Relaxed structures from a DFT study of these cases:
- Fe on Ga's site with added H near the interface of amorphous SiO2 on amorphous InGaZnO4 (model 2)
- Fe on Ga's site near the interface of amorphous SiO2 on amorphous InGaZnO4 (model 2)

They can include metastable forms and reference structures, such as a clean host or a free molecule. Learned potentials proposed many of the starting structures, and made any amorphous part.

A periodic cell (FeGa19HIn20O150Si35Zn20, charge +4), relaxed in r2SCAN:
246
Lattice="11 0 0 0 11 0 0 0 26.7144" pbc="T T T"
O 4.746 3.11 0.007
O 1.302 6.963 0.101
In 10.993 9.133 0.108
Zn 8.968 1.185 0.214
O 6.959 1.376 0.211
O 3.622 9.149 0.155
Zn 10.712 3.453 0.57
O 7.236 3.869 0.576
O 6.661 6.835 0.717
Zn 5.835 0.058 0.939
O 6.802 9.422 0.89
O 9.712 10.61 1.024
Ga 2.572 10.567 1.111
Zn 2.807 7.69 1.193
O 9.922 7.93 1.466
Zn 2.369 2.62 1.681
Zn 0.022 6.328 1.654
O 9.553 2.427 1.817
O 3.903 6.287 1.763
O 1.548 9.152 1.819
O 4.219 0.087 1.872
O 0.99 4.174 1.951
O 9.143 5.409 2.042
O 1.594 0.899 2.125
In 8.512 9.278 2.24
Zn 10.538 0.779 2.458
In 5.721 6.684 2.586
In 7.953 3.492 2.654
O 3.369 3.345 3.127
O 1.202 6.745 3.208
In 2.789 5.334 3.262
O 7.479 7.742 3.357
O 6.621 2.109 3.473
Ga 4.543 10.27 3.537
O 6.837 5.159 3.625
Ga 1.581 8.529 3.626
O 8.961 10.87 3.577
Ga 8.57 6.17 3.663
In 0.156 3.581 3.766
O 3.507 8.745 3.752
O 6.359 10.248 3.786
Zn 4.795 2.428 3.987
Zn 1.922 0.733 4.124
O 0.248 1.634 4.342
O 9.281 4.059 4.404
O 4.447 6.263 4.443
O 3.81 0.656 4.536
Ga 7.359 0.718 4.451
O 0.899 9.955 4.63
Zn 6.91 8.752 5.076
Zn 10.112 0.084 5.173
O 1.59 4.615 5.185
O 9.445 6.749 5.198
Ga 5.827 5.243 5.326
Ga 3.757 7.743 5.488
O 8.658 1.323 5.702
O 4.716 3.674 5.675
O 1.835 7.773 5.655
O 6.662 6.896 5.991
O 4.998 9.109 5.996
Ga 2.884 3.637 6.181
In 0.367 6.292 6.183
O 8.283 9.615 6.179
O 6.159 1.01 6.263
In 9.154 3.236 6.428
O 7.247 4.444 6.385
Ga 1.148 9.449 6.5
In 4.268 0.159 6.58
O 2.584 1.83 6.612
Ga 8.264 6.099 6.626
O 0.03 10.94 6.921
Zn 6.195 2.842 7.057
O 4.074 6.695 7.072
Zn 7.814 0.365 7.318
O 9.806 5.185 7.261
Zn 5.674 7.816 7.436
O 2.689 9.968 7.397
Ga 0.956 1.397 7.491
O 10.914 8.309 7.502
O 10.899 2.875 7.588
Ga 9.11 8.832 7.592
O 2.868 4.136 7.964
O 7.909 2.317 8.065
O 8.243 7.241 8.178
O 1.187 6.117 8.281
Ga 3.074 5.986 8.405
O 5.256 3.487 8.695
Zn 0.124 4.469 8.716
O 4.453 0.719 8.779
Zn 3.283 2.377 8.776
O 8.422 10.055 8.835
O 5.469 8.692 9.077
O 1.616 1.366 9.243
H 6.238 6.18 9.239
Ga 0.692 7.814 9.271
In 3.632 9.721 9.264
O 6.765 5.387 9.428
O 2.656 7.777 9.634
Ga 8.692 6.172 9.703
Ga 8.384 2.77 9.765
O 4.227 5.708 9.895
Fe 5.439 4.302 10.128
O 9.314 4.412 10.107
O 0.472 9.569 10.094
O 10.3 7.054 10.204
Zn 9.778 10.581 10.165
O 9.68 1.554 10.311
In 7.084 9.012 10.289
Ga 0.461 1.98 10.515
O 6.746 2.795 10.704
O 3.956 3.051 10.682
O 0.93 3.805 10.725
In 5.041 1.22 10.819
O 7.835 7.125 11.092
Ga 3.674 7.087 11.197
O 6.399 10.777 11.179
O 3.619 10.566 11.257
Ga 2.611 3.97 11.56
O 8.749 9.654 11.632
O 5.659 4.746 11.813
Zn 10.424 4.657 11.848
In 1.566 10.131 11.759
O 5.234 7.888 11.992
O 0.863 1.103 12.072
O 2.89 5.685 12.229
In 9.676 7.875 12.219
O 2.605 8.235 12.33
Zn 6.88 3.368 12.668
In 6.68 6.439 12.739
O 10.737 6.233 12.833
In 7.503 10.898 12.857
Zn 1.405 6.963 13.226
In 4.178 9.414 13.164
O 6.009 1.826 13.316
O 2.576 3.322 13.271
O 0.238 9.064 13.281
O 8.04 4.738 13.376
O 10.294 3.499 13.552
O 8.972 0.821 13.822
O 8.149 7.57 13.793
In 0.871 2.117 13.857
O 2.372 10.464 13.858
O 5.675 10.509 14.131
In 3.427 4.956 14.235
O 5.259 6.107 14.344
Si 9.129 4.16 14.507
Si 1.038 9.807 14.501
Si 5.54 1.067 14.703
O 0.105 0.036 15.031
Si 9.468 0.049 15.143
O 2.151 6.404 15.069
O 4.059 1.484 15.172
O 8.73 9.615 15.188
O 8.231 3.091 15.326
Si 8.111 8.131 15.318
O 3.975 8.191 15.378
Si 5.246 7.156 15.615
O 1.592 2.531 15.661
O 9.745 5.121 15.664
O 6.53 8.091 15.706
O 1.363 8.811 15.714
O 6.55 1.272 15.943
Si 2.493 7.704 16.005
Si 3.094 2.38 16.126
O 3.843 3.929 16.125
Si 7.943 1.96 16.445
O 9.121 0.859 16.473
O 8.891 7.366 16.476
O 4.965 6.211 16.878
Si 9.338 5.915 17.04
Si 4.575 4.731 17.413
O 3.09 1.889 17.634
O 2.651 7.548 17.573
O 5.867 3.918 17.827
O 8.122 5.18 17.812
O 7.961 2.533 17.936
O 10.505 6.16 18.12
O 0.699 0.762 18.418
Si 7.355 3.921 18.479
O 3.568 4.823 18.634
Si 1.971 1.743 18.799
Si 2.593 7.915 19.164
O 1.373 3.167 19.258
O 9.834 9.764 19.285
O 2.992 9.45 19.432
Si 10.831 0.03 19.595
Si 10.841 6.536 19.679
O 1.127 7.507 19.666
O 2.871 1.069 19.962
O 3.644 7.027 19.99
O 7.357 3.913 20.081
Si 3.76 5.434 20.146
O 9.915 1.115 20.402
O 9.703 7.41 20.442
O 0.1 5.138 20.47
Si 2.555 10.585 20.515
Si 9.291 8.966 20.636
O 0.958 10.474 20.632
Si 1.227 3.982 20.651
O 5.215 5.187 20.72
O 2.617 4.734 21.031
O 7.707 9.002 21.024
Si 6.493 4.456 21.345
Si 9.392 0.563 21.843
O 0.951 2.879 21.804
O 9.829 9.95 21.877
O 7.772 0.497 21.974
O 3.212 10.465 21.957
O 7.371 5.514 22.166
O 5.946 3.26 22.286
Si 7.25 9.965 22.275
O 5.662 9.817 22.367
O 10.035 1.497 22.994
Si 4.41 10.593 23.001
Si 0.452 2.261 23.196
O 4.899 1.086 23.364
O 9.607 4.94 23.422
O 8.874 7.36 23.403
Si 8.254 5.854 23.463
Si 5.348 2.605 23.613
O 7.844 9.666 23.779
O 1.388 1.21 24.039
O 3.986 3.329 24.201
O 0.478 3.468 24.276
O 0.912 6.012 24.398
Si 8.894 8.614 24.42
O 3.87 9.905 24.36
Si 10.76 4.876 24.52
O 6.466 2.758 24.8
O 7.465 5.581 24.827
O 10.322 9.15 24.896
O 3.146 7.364 24.972
O 5.594 8.289 25.43
Si 4.021 8.678 25.367
Si 2.047 6.302 25.506
Si 1.193 1.243 25.651
Si 3.481 3.465 25.717
O 8.203 8.068 25.839
O 2.78 4.898 25.958
O 10.188 4.902 26.081
O 10.767 1.791 26.206
O 2.374 2.323 26.28
O 1.511 10.783 26.29
Si 6.348 2.827 26.411
Si 6.744 8.191 26.53
In 8.266 5.647 26.703

A periodic cell (FeGa19HIn20O150Si35Zn20, charge +4), relaxed in r2SCAN:
246
Lattice="11 0 0 0 11 0 0 0 26.7144" pbc="T T T"
O 4.749 3.114 0.018
O 1.297 6.96 0.121
In 10.995 9.116 0.112
Zn 8.97 1.19 0.221
O 6.955 1.367 0.228
O 3.634 9.149 0.171
Zn 10.723 3.458 0.586
O 7.248 3.854 0.578
O 6.636 6.818 0.7
O 6.802 9.415 0.872
Zn 5.827 0.044 0.95
O 9.717 10.604 0.997
Ga 2.571 10.557 1.134
Zn 2.816 7.685 1.198
O 9.932 7.933 1.494
Zn 2.398 2.599 1.692
Zn 0.028 6.33 1.685
O 9.574 2.419 1.835
O 3.883 6.268 1.772
O 1.563 9.135 1.848
O 4.212 0.098 1.893
O 1.013 4.157 1.973
O 9.147 5.406 2.03
O 1.587 0.889 2.155
In 8.514 9.295 2.22
Zn 10.546 0.757 2.458
In 5.71 6.665 2.573
In 7.975 3.494 2.666
O 3.407 3.329 3.122
In 2.796 5.306 3.285
O 1.194 6.721 3.267
O 7.463 7.753 3.312
O 6.647 2.124 3.52
O 6.856 5.163 3.617
Ga 8.566 6.21 3.618
Ga 4.556 10.289 3.561
O 8.993 10.877 3.553
Ga 1.614 8.512 3.653
In 0.189 3.53 3.777
O 3.542 8.747 3.767
O 6.377 10.273 3.764
Zn 4.811 2.422 4.027
Zn 1.946 0.713 4.146
Ga 7.412 0.711 4.442
O 0.289 1.613 4.43
O 9.318 4.027 4.403
O 4.464 6.253 4.439
O 3.827 0.652 4.593
O 0.925 9.936 4.663
Zn 6.913 8.746 5.026
Zn 10.136 0.034 5.198
O 1.641 4.578 5.223
O 9.459 6.749 5.153
Ga 5.841 5.24 5.324
Ga 3.813 7.742 5.496
O 8.693 1.3 5.714
O 4.733 3.674 5.71
O 1.896 7.754 5.662
O 6.705 6.885 5.952
O 5.063 9.099 6.003
O 8.354 9.591 6.041
In 0.4 6.273 6.094
O 6.197 0.996 6.321
Ga 2.925 3.639 6.282
In 9.208 3.211 6.407
O 7.264 4.428 6.367
Ga 1.197 9.428 6.515
In 4.319 0.146 6.65
Ga 8.296 6.049 6.577
O 2.657 1.829 6.731
O 0.072 10.907 7.001
Zn 6.238 2.844 7.062
O 4.161 6.682 7.068
O 9.863 5.172 7.191
Zn 7.864 0.404 7.329
Zn 5.773 7.813 7.431
Ga 9.113 8.742 7.427
O 2.757 9.893 7.408
Ga 1 1.386 7.52
O 10.936 8.271 7.452
O 10.939 2.856 7.6
O 7.983 2.371 8.069
O 2.932 4.14 8.078
O 8.248 7.204 8.125
O 1.244 6.105 8.225
Ga 3.152 5.986 8.392
O 5.335 3.379 8.747
Zn 0.198 4.463 8.676
O 8.518 10.041 8.684
O 4.484 0.642 8.874
Zn 3.333 2.304 8.887
O 5.521 8.625 9.119
Ga 0.809 7.712 9.207
O 1.569 1.327 9.306
In 3.652 9.683 9.307
O 7.209 4.869 9.529
H 5.295 6.457 9.483
O 2.794 7.583 9.648
Zn 10.172 10.181 9.643
Ga 8.357 3.114 9.702
Ga 8.766 6.224 9.679
O 4.651 5.785 9.782
O 0.927 9.527 9.898
O 9.611 4.538 10.054
O 10.313 7.24 10.146
Fe 5.745 4.167 10.159
In 7.171 9.071 10.266
O 9.547 1.725 10.427
Ga 0.402 1.972 10.546
O 4.008 2.962 10.72
O 6.851 2.718 10.817
O 1.006 3.734 10.769
O 7.831 7.152 11.04
In 5.096 1.15 11.067
O 6.675 10.859 11.174
Ga 3.688 7.079 11.284
O 9.136 9.675 11.279
O 3.686 10.498 11.322
Ga 2.675 3.849 11.595
In 8.474 0.566 11.845
O 5.696 4.708 11.817
In 1.604 10.137 11.791
Zn 10.55 4.627 11.861
O 5.229 7.859 12.028
O 0.687 1.027 12.099
O 2.957 5.604 12.148
In 9.667 7.877 12.211
O 2.601 8.214 12.374
In 6.673 6.434 12.72
O 10.747 6.235 12.788
Zn 6.792 3.343 12.869
O 5.658 1.904 13.22
O 2.503 3.311 13.324
O 8.022 4.741 13.349
Zn 1.357 7.014 13.274
O 0.223 9.027 13.27
In 4.176 9.373 13.257
O 10.274 3.484 13.539
O 8.165 7.532 13.742
O 8.809 0.875 13.763
In 0.833 2.068 13.908
O 2.282 10.493 13.858
In 3.37 4.958 14.241
O 5.461 10.527 14.228
O 5.212 6.078 14.332
Si 9.118 4.175 14.487
Si 0.956 9.826 14.503
Si 5.375 1.07 14.632
O 10.978 0.057 14.946
Si 9.32 0.048 15.034
O 2.09 6.421 15.068
O 8.767 9.558 15.138
O 3.912 1.529 15.178
O 8.177 3.13 15.282
Si 8.08 8.121 15.26
O 3.927 8.173 15.371
Si 5.208 7.142 15.593
O 6.491 8.079 15.609
O 1.482 2.572 15.72
O 9.738 5.123 15.65
O 1.316 8.841 15.719
O 6.402 1.416 15.836
Si 2.441 7.721 16.009
O 3.748 3.973 16.148
Si 3 2.418 16.153
O 8.954 0.838 16.368
Si 7.818 1.98 16.369
O 8.808 7.338 16.445
O 4.934 6.229 16.88
Si 9.294 5.91 17.027
Si 4.519 4.756 17.42
O 2.609 7.561 17.574
O 3.036 1.93 17.663
O 5.808 3.933 17.819
O 8.092 5.152 17.794
O 7.877 2.516 17.878
O 10.45 6.18 18.115
O 0.655 0.782 18.444
Si 7.3 3.903 18.453
O 3.53 4.856 18.656
Si 1.926 1.764 18.826
Si 2.554 7.927 19.169
O 1.33 3.187 19.286
O 9.799 9.781 19.304
O 2.945 9.466 19.428
Si 10.795 0.044 19.62
Si 10.798 6.547 19.675
O 1.087 7.513 19.662
O 2.829 1.084 19.984
O 3.608 7.052 20.005
O 7.3 3.891 20.056
Si 3.728 5.458 20.168
O 9.882 1.124 20.437
O 9.665 7.421 20.445
O 0.059 5.155 20.477
Si 2.522 10.594 20.525
Si 9.259 8.975 20.65
Si 1.19 4.006 20.674
O 5.183 5.202 20.747
O 0.925 10.483 20.654
O 7.678 9.013 21.046
O 2.579 4.762 21.052
Si 6.466 4.446 21.336
O 0.921 2.899 21.827
Si 9.372 0.565 21.879
O 9.804 9.949 21.898
O 7.753 0.499 22.025
O 3.197 10.455 21.957
O 7.381 5.483 22.146
O 5.926 3.256 22.29
Si 7.232 9.964 22.309
O 5.645 9.812 22.406
O 10.029 1.491 23.029
Si 4.384 10.592 23.013
Si 0.445 2.262 23.218
O 4.867 1.088 23.37
O 9.613 4.929 23.426
O 8.859 7.342 23.396
Si 8.251 5.83 23.451
Si 5.334 2.601 23.62
O 7.837 9.647 23.805
O 1.388 1.208 24.055
O 3.981 3.336 24.215
O 0.483 3.465 24.303
O 0.907 6.012 24.413
Si 8.892 8.586 24.424
O 3.838 9.906 24.373
Si 10.759 4.872 24.532
O 6.457 2.738 24.806
O 7.456 5.554 24.812
O 10.324 9.109 24.899
O 3.14 7.361 24.995
O 5.589 8.293 25.418
Si 4.014 8.679 25.376
Si 2.04 6.297 25.524
Si 1.197 1.238 25.668
Si 3.481 3.465 25.733
O 8.201 8.03 25.843
O 2.77 4.892 25.976
O 10.183 4.897 26.09
O 10.776 1.793 26.224
O 2.384 2.312 26.298
O 1.512 10.776 26.312
Si 6.348 2.817 26.419
Si 6.736 8.179 26.521
In 8.256 5.637 26.69

A periodic cell (FeGa19HIn20O150Si35Zn20), relaxed in r2SCAN:
246
Lattice="11 0 0 0 11 0 0 0 26.7144" pbc="T T T"
In 8.406 5.773 0.116
In 10.996 9.011 0.084
Zn 9.039 1.132 0.241
O 6.996 1.434 0.151
O 3.517 9.032 0.158
O 7.251 3.934 0.55
Zn 10.733 3.495 0.614
O 6.709 6.896 0.77
O 6.799 9.47 0.934
Zn 5.911 0.172 1.007
O 9.748 10.52 1.013
Ga 2.552 10.499 1.114
Zn 2.666 7.536 1.253
O 9.727 7.78 1.307
Zn 2.373 2.527 1.731
O 3.959 6.217 1.72
O 4.243 0.014 1.81
O 9.547 2.386 1.794
O 1.45 9.155 1.829
O 1.035 4.045 2.009
O 9.079 5.3 2.114
O 1.643 0.828 2.167
In 8.483 9.191 2.295
Zn 10.697 6.553 2.399
Zn 10.575 0.696 2.453
In 7.887 3.399 2.594
In 5.72 6.627 2.625
O 3.542 3.296 2.988
O 1.491 6.816 2.962
In 2.832 5.213 3.206
O 6.606 1.946 3.367
O 7.462 7.594 3.497
Ga 4.57 10.222 3.476
O 8.943 10.771 3.563
O 6.74 5.026 3.664
Ga 1.654 8.568 3.656
O 3.554 8.71 3.734
In 0.044 3.578 3.77
O 6.365 10.134 3.804
Ga 8.49 5.933 3.864
Zn 4.824 2.356 4.042
O 0.158 1.608 4.239
Zn 1.929 0.81 4.283
Ga 7.366 0.618 4.449
O 9.136 4.017 4.4
O 10.067 6.703 4.436
O 3.878 0.585 4.509
O 4.427 6.21 4.468
O 0.942 9.988 4.638
O 1.522 4.61 5.057
Zn 10.11 0.067 5.155
Zn 6.855 8.614 5.163
Ga 5.73 5.089 5.368
Ga 3.715 7.652 5.511
O 4.546 3.602 5.628
O 1.802 7.756 5.585
O 8.64 1.281 5.668
O 5.014 8.938 6.03
Ga 2.73 3.565 6.1
In 0.245 6.309 6.147
O 8.279 9.492 6.139
O 6.183 0.934 6.249
O 2.338 1.748 6.245
O 6.623 6.654 6.21
In 9.048 3.187 6.414
O 7.072 4.161 6.388
In 4.333 0.041 6.532
Ga 1.102 9.458 6.485
O 10.988 10.934 6.943
O 9.583 5.26 7.07
O 3.931 6.609 7.124
Zn 7.863 0.326 7.306
Zn 6.153 2.658 7.315
Ga 7.777 5.69 7.346
O 2.698 9.921 7.305
Ga 0.904 1.44 7.426
O 10.855 2.944 7.462
O 10.871 8.293 7.452
Zn 5.54 7.662 7.576
Ga 9.04 8.743 7.595
O 2.548 4.032 7.864
O 7.982 2.213 8.129
O 1.068 6.13 8.242
Ga 2.934 5.807 8.415
O 8.201 7.283 8.388
O 4.503 0.764 8.617
O 5.17 3.685 8.667
Zn 0.216 4.398 8.71
Zn 3.373 2.522 8.841
O 8.415 10.059 8.791
O 5.468 8.859 9.015
O 1.686 1.406 9.096
O 7.463 4.879 9.127
H 5.555 6.265 9.086
Ga 0.709 7.841 9.245
In 3.554 9.745 9.196
O 2.637 7.799 9.611
Fe 5.727 4.922 9.715
Ga 8.564 2.825 9.757
Ga 8.824 6.131 9.848
O 0.583 9.63 9.994
Zn 9.896 10.618 9.96
O 3.738 5.42 10.079
O 9.919 1.569 10.159
O 9.65 4.395 10.182
O 10.352 7.16 10.266
In 7.093 8.953 10.284
Ga 0.678 2.035 10.48
In 5.15 1.175 10.651
O 1.145 3.843 10.746
O 3.784 2.642 10.767
O 7.291 2.169 11.003
O 7.882 7.112 11.144
O 3.557 10.619 11.097
Ga 3.589 7.087 11.193
Ga 2.925 4.11 11.446
O 6.173 10.539 11.412
O 5.856 4.83 11.527
O 8.812 9.771 11.489
O 5.24 7.818 11.848
In 1.577 10.159 11.754
Zn 10.715 4.714 11.897
O 0.876 1.123 12.05
In 7.768 0.481 12.327
In 9.668 7.978 12.254
O 2.681 8.358 12.342
O 2.854 5.808 12.381
Zn 6.829 3.426 12.504
In 6.671 6.421 12.733
In 4.405 9.593 12.832
O 10.765 6.334 12.868
O 2.722 3.419 13.226
Zn 1.434 7.102 13.262
O 0.289 9.111 13.323
O 6.135 1.841 13.366
O 8.023 4.718 13.423
O 10.368 3.527 13.559
O 9.012 0.818 13.825
In 1.053 2.192 13.774
O 8.152 7.582 13.802
O 2.401 10.597 13.806
O 5.537 10.502 14.249
In 3.39 5.051 14.28
O 5.276 6.172 14.386
Si 9.156 4.143 14.486
Si 1.121 9.918 14.501
Si 5.586 1.048 14.693
O 0.15 0.108 15.045
Si 9.51 0.044 15.122
O 2.128 6.495 15.148
O 4.137 1.618 15.172
O 8.903 9.563 15.249
Si 8.15 8.151 15.318
O 8.315 3.076 15.372
O 4.021 8.221 15.531
O 1.658 2.645 15.627
O 9.78 5.108 15.663
Si 5.293 7.218 15.659
O 1.462 8.955 15.75
O 6.583 8.147 15.751
O 6.566 1.266 15.981
Si 3.154 2.465 16.106
Si 2.527 7.789 16.053
O 3.878 4.021 16.175
Si 7.966 1.93 16.445
O 9.132 0.82 16.478
O 8.881 7.332 16.491
O 5.088 6.256 16.946
Si 9.367 5.895 17.024
Si 4.636 4.791 17.441
O 3.105 1.931 17.613
O 2.613 7.576 17.637
O 8.188 5.143 17.848
O 5.888 3.93 17.898
O 7.969 2.501 17.958
O 10.533 6.169 18.12
O 0.724 0.783 18.407
Si 7.392 3.898 18.499
O 3.607 4.881 18.656
Si 1.997 1.77 18.769
O 1.391 3.188 19.248
Si 2.579 7.937 19.211
O 9.868 9.771 19.266
O 2.993 9.469 19.494
Si 10.843 0.056 19.573
Si 10.841 6.547 19.676
O 1.11 7.541 19.73
O 2.893 1.096 19.942
O 7.388 3.931 20.113
O 3.621 7.055 20.06
Si 3.779 5.461 20.17
O 9.905 1.133 20.36
O 9.678 7.417 20.419
O 0.121 5.151 20.473
Si 2.559 10.634 20.54
Si 1.245 3.988 20.65
Si 9.286 8.981 20.607
O 0.96 10.54 20.644
O 5.242 5.233 20.741
O 2.64 4.727 21.04
O 7.695 9.04 20.977
Si 6.497 4.457 21.369
Si 9.387 0.581 21.805
O 0.962 2.864 21.779
O 9.821 9.969 21.84
O 7.766 0.528 21.909
O 3.199 10.539 21.992
O 5.894 3.232 22.238
Si 7.237 10.001 22.235
O 7.329 5.476 22.275
O 5.645 9.864 22.326
O 10.037 1.505 22.955
Si 4.41 10.615 23.036
Si 0.459 2.258 23.185
O 4.911 1.099 23.414
O 9.614 4.979 23.414
O 8.813 7.397 23.387
Si 8.255 5.873 23.54
Si 5.336 2.634 23.616
O 7.84 9.723 23.724
O 1.388 1.211 24.027
O 3.977 3.367 24.179
O 0.475 3.475 24.233
O 0.937 6.001 24.293
Si 8.866 8.658 24.404
O 3.889 9.907 24.382
Si 10.775 4.887 24.51
O 6.488 2.833 24.753
O 3.216 7.344 24.81
O 7.558 5.631 24.948
O 10.306 9.162 24.86
Si 2.058 6.367 25.402
Si 4 8.652 25.385
O 5.582 8.316 25.475
Si 1.219 1.255 25.657
Si 3.478 3.516 25.711
O 8.156 8.179 25.812
O 2.766 4.952 25.914
O 10.233 4.897 26.06
O 10.798 1.816 26.2
O 2.396 2.353 26.246
O 1.547 10.797 26.27
Si 6.385 2.899 26.375
O 1.308 7.135 26.61
Si 6.735 8.242 26.575
O 4.775 3.166 26.665

A periodic cell (FeGa19HIn20O150Si35Zn20, charge +3, net moment 1 μB), relaxed in r2SCAN:
246
Lattice="11 0 0 0 11 0 0 0 26.7144" pbc="T T T"
O 4.726 3.104 -0.002
In 8.251 5.639 -0.001
O 1.286 6.966 0.093
In 10.97 9.132 0.124
Zn 8.944 1.179 0.222
O 6.937 1.37 0.198
O 3.592 9.146 0.15
Zn 10.685 3.445 0.571
O 7.212 3.864 0.579
O 6.654 6.838 0.723
Zn 5.826 0.057 0.947
O 6.794 9.422 0.899
Ga 2.555 10.57 1.114
O 9.688 10.612 1.054
Zn 2.777 7.691 1.207
O 9.897 7.925 1.473
Zn 2.345 2.632 1.676
Zn 0.001 6.32 1.65
O 9.515 2.417 1.797
O 3.894 6.294 1.753
O 1.521 9.163 1.819
O 4.208 0.076 1.866
O 0.956 4.172 1.941
O 9.121 5.398 2.045
O 1.593 0.906 2.128
In 8.498 9.273 2.263
Zn 10.541 0.802 2.458
In 5.707 6.687 2.591
In 7.935 3.482 2.665
O 3.364 3.361 3.095
O 1.206 6.755 3.169
In 2.789 5.346 3.27
O 7.465 7.74 3.368
O 6.599 2.102 3.477
Ga 4.533 10.266 3.534
O 6.816 5.156 3.622
Ga 1.551 8.535 3.63
O 8.95 10.888 3.602
Ga 8.548 6.157 3.67
In 0.151 3.609 3.781
O 3.474 8.761 3.753
O 6.353 10.24 3.778
Zn 4.774 2.454 3.999
Zn 1.922 0.765 4.145
O 0.23 1.644 4.317
O 9.261 4.037 4.402
O 4.439 6.288 4.435
O 3.816 0.66 4.524
Ga 7.299 0.723 4.5
O 0.844 9.97 4.62
Zn 6.89 8.741 5.096
Zn 10.108 0.085 5.166
O 1.567 4.641 5.156
O 9.424 6.738 5.197
Ga 5.804 5.236 5.335
Ga 3.733 7.752 5.494
O 4.665 3.705 5.65
O 1.801 7.787 5.622
O 8.671 1.296 5.708
O 6.642 6.878 6.002
O 4.988 9.108 5.987
O 6.181 1.019 6.24
Ga 2.848 3.661 6.185
In 0.343 6.314 6.208
O 8.264 9.61 6.189
In 9.152 3.235 6.443
O 7.248 4.424 6.36
O 2.569 1.832 6.54
Ga 1.114 9.455 6.496
In 4.267 0.169 6.573
Ga 8.251 6.075 6.636
O 0.021 10.972 6.9
Zn 6.2 2.861 7.129
O 4.036 6.692 7.064
O 9.81 5.174 7.261
Zn 7.81 0.354 7.358
Zn 5.651 7.792 7.447
O 2.667 9.966 7.355
Ga 0.985 1.409 7.487
O 10.88 8.333 7.488
O 10.9 2.865 7.568
Ga 9.066 8.814 7.616
O 2.645 4.153 7.948
O 7.945 2.293 8.069
O 8.227 7.212 8.179
O 1.169 6.186 8.279
Ga 3.063 5.962 8.419
O 5.168 3.445 8.622
O 4.443 0.676 8.714
Zn 0.257 4.443 8.675
Zn 3.341 2.463 8.752
O 8.388 10.039 8.855
H 6.265 6.034 9.14
O 5.464 8.714 9.054
O 1.66 1.406 9.222
In 3.608 9.708 9.234
Ga 0.679 7.834 9.279
O 6.812 5.288 9.423
O 2.644 7.804 9.639
Ga 8.679 6.145 9.721
Ga 8.396 2.78 9.778
O 4.195 5.684 9.898
O 9.329 4.402 10.139
O 0.468 9.6 10.071
Fe 5.452 4.22 10.168
O 10.277 7.086 10.199
Zn 9.751 10.577 10.178
O 9.7 1.553 10.306
In 7.031 8.972 10.347
Ga 0.486 1.983 10.502
In 5.056 1.204 10.712
O 6.743 2.765 10.704
O 3.974 3.024 10.717
O 0.954 3.811 10.718
O 7.844 7.119 11.103
Ga 3.697 7.074 11.177
O 3.612 10.583 11.215
O 6.364 10.759 11.208
Ga 2.636 3.985 11.558
O 8.731 9.666 11.647
In 1.573 10.125 11.745
Zn 10.432 4.659 11.857
O 5.63 4.777 11.916
O 5.264 7.922 11.944
O 0.891 1.108 12.059
O 2.862 5.707 12.227
In 9.665 7.882 12.226
O 2.638 8.247 12.329
Zn 6.833 3.41 12.685
In 6.677 6.421 12.731
O 10.743 6.246 12.831
In 7.513 10.966 12.849
In 4.216 9.457 13.095
Zn 1.427 6.957 13.207
O 2.615 3.337 13.275
O 0.255 9.086 13.265
O 6.117 1.808 13.381
O 8.074 4.726 13.411
O 10.327 3.485 13.56
O 9.013 0.797 13.847
In 0.917 2.119 13.847
O 8.135 7.577 13.803
O 2.401 10.477 13.844
O 5.692 10.498 14.149
In 3.504 4.984 14.189
O 5.286 6.166 14.376
Si 9.156 4.131 14.519
Si 1.071 9.812 14.486
Si 5.587 1.05 14.737
O 0.15 0.038 15.044
O 2.199 6.405 15.054
Si 9.513 0.029 15.164
O 4.108 1.498 15.187
O 8.808 9.583 15.234
Si 8.131 8.124 15.331
O 8.27 3.063 15.36
O 3.997 8.221 15.436
O 1.626 2.523 15.66
O 9.791 5.079 15.685
Si 5.272 7.198 15.655
O 1.381 8.805 15.694
O 6.561 8.126 15.762
O 6.585 1.228 15.995
Si 2.512 7.701 15.997
Si 3.131 2.401 16.119
O 3.878 3.95 16.114
O 9.163 0.834 16.5
Si 7.979 1.928 16.47
O 8.902 7.323 16.474
O 5.004 6.23 16.911
Si 9.37 5.885 17.042
Si 4.608 4.741 17.406
O 3.116 1.919 17.635
O 2.622 7.528 17.573
O 5.895 3.917 17.826
O 8.169 5.15 17.838
O 7.979 2.504 17.965
O 10.533 6.158 18.125
O 0.718 0.768 18.408
Si 7.377 3.9 18.488
O 3.595 4.813 18.629
Si 1.991 1.751 18.786
Si 2.593 7.91 19.155
O 1.381 3.167 19.26
O 9.847 9.767 19.276
O 2.995 9.447 19.419
Si 10.843 0.037 19.58
Si 10.852 6.537 19.682
O 1.136 7.511 19.693
O 2.886 1.068 19.95
O 3.653 7.027 19.977
O 7.36 3.9 20.093
Si 3.773 5.435 20.133
O 9.924 1.119 20.387
O 9.707 7.413 20.438
O 0.108 5.14 20.479
Si 2.563 10.585 20.501
Si 9.299 8.97 20.626
O 0.967 10.482 20.623
Si 1.238 3.985 20.65
O 5.225 5.198 20.722
O 2.63 4.737 21.023
O 7.714 9.006 21.014
Si 6.494 4.455 21.349
Si 9.396 0.567 21.826
O 0.966 2.884 21.807
O 9.835 9.957 21.866
O 3.217 10.46 21.944
O 7.776 0.5 21.955
O 7.366 5.511 22.178
O 5.93 3.26 22.284
Si 7.256 9.968 22.266
O 5.667 9.821 22.357
O 10.032 1.507 22.977
Si 4.411 10.588 22.994
Si 0.449 2.264 23.191
O 4.892 1.083 23.362
O 9.598 4.936 23.423
O 8.873 7.36 23.411
Si 8.249 5.856 23.476
Si 5.333 2.604 23.611
O 7.846 9.673 23.768
O 1.375 1.205 24.037
O 3.967 3.323 24.195
O 0.47 3.466 24.277
O 3.867 9.896 24.35
O 0.901 6.01 24.394
Si 8.887 8.619 24.423
Si 10.749 4.874 24.521
O 6.45 2.763 24.797
O 7.459 5.585 24.838
O 10.309 9.162 24.909
O 3.137 7.36 24.964
O 5.58 8.293 25.441
Si 4.006 8.675 25.369
Si 2.034 6.304 25.504
Si 1.173 1.241 25.649
Si 3.461 3.463 25.712
O 8.188 8.081 25.838
O 2.768 4.899 25.952
O 10.177 4.899 26.08
O 10.743 1.783 26.199
O 2.351 2.326 26.272
O 1.494 10.785 26.292
Si 6.329 2.825 26.409
Si 6.735 8.194 26.537
